Relaxed structures from a DFT study of a 3-layer stack of MoSi2N4 in AbBcBbA BcCaCcB CbBaBbC stacking; sites lettered from the bottom, anions in capitals

They can include metastable forms, forms that only their symmetry keeps from distorting, and reference structures, such as a clean host or a free molecule. Many lattices were held, and may come from another functional.

A free-standing sheet (3 Mo, 12 N and 6 Si atoms), relaxed in r2SCAN+rVV10:
21
Lattice="2.5036 -1.4454 0 2.5036 1.4454 0 0 0 42" pbc="T T F"
N 0 0 7.617
Si 1.669 0 8.112
N 1.669 0 9.847
Mo 3.338 0 11.093
N 1.669 0 12.34
Si 1.669 0 14.074
N 0 0 14.566
N 1.669 0 17.56
Si 3.338 0 18.053
N 3.338 0 19.787
Mo 0 0 21.033
N 3.338 0 22.28
Si 3.338 0 24.014
N 1.669 0 24.505
N 3.338 0 27.402
Si 1.669 0 27.893
N 1.669 0 29.627
Mo 0 0 30.873
N 1.669 0 32.12
Si 1.669 0 33.854
N 3.338 0 34.349

A free-standing sheet (3 Mo, 12 N and 6 Si atoms), relaxed in rev-vdW-DF2:
21
Lattice="2.5144 -1.4517 0 2.5144 1.4517 0 0 0 42" pbc="T T F"
N 0 0 7.565
Si 1.676 0 8.067
N 1.676 0 9.812
Mo 3.353 0 11.058
N 1.676 0 12.304
Si 1.676 0 14.049
N 0 0 14.549
N 1.676 0 17.543
Si 3.353 0 18.045
N 3.353 0 19.789
Mo 0 0 21.035
N 3.353 0 22.281
Si 3.353 0 24.026
N 1.676 0 24.525
N 3.353 0 27.417
Si 1.676 0 27.916
N 1.676 0 29.661
Mo 0 0 30.907
N 1.676 0 32.153
Si 1.676 0 33.898
N 3.353 0 34.399

A free-standing sheet (3 Mo, 12 N and 6 Si atoms), relaxed in optB86b-vdW:
21
Lattice="2.5139 -1.4514 0 2.5139 1.4514 0 0 0 42" pbc="T T F"
N 0 0 7.562
Si 1.676 0 8.067
N 1.676 0 9.812
Mo 3.352 0 11.058
N 1.676 0 12.304
Si 1.676 0 14.05
N 0 0 14.553
N 1.676 0 17.54
Si 3.352 0 18.044
N 3.352 0 19.789
Mo 0 0 21.035
N 3.352 0 22.281
Si 3.352 0 24.026
N 1.676 0 24.528
N 3.352 0 27.414
Si 1.676 0 27.916
N 1.676 0 29.661
Mo 0 0 30.907
N 1.676 0 32.153
Si 1.676 0 33.898
N 3.352 0 34.403

A free-standing sheet (3 Mo, 12 N and 6 Si atoms), relaxed in LDA:
21
Lattice="2.4929 -1.4392 0 2.4929 1.4392 0 0 0 42" pbc="T T F"
N 0 0 7.676
Si 1.662 0 8.172
N 1.662 0 9.904
Mo 3.324 0 11.135
N 1.662 0 12.366
Si 1.662 0 14.098
N 0 0 14.592
N 1.662 0 17.592
Si 3.324 0 18.086
N 3.324 0 19.819
Mo 0 0 21.05
N 3.324 0 22.281
Si 3.324 0 24.013
N 1.662 0 24.505
N 3.324 0 27.36
Si 1.662 0 27.852
N 1.662 0 29.585
Mo 0 0 30.816
N 1.662 0 32.047
Si 1.662 0 33.779
N 3.324 0 34.274
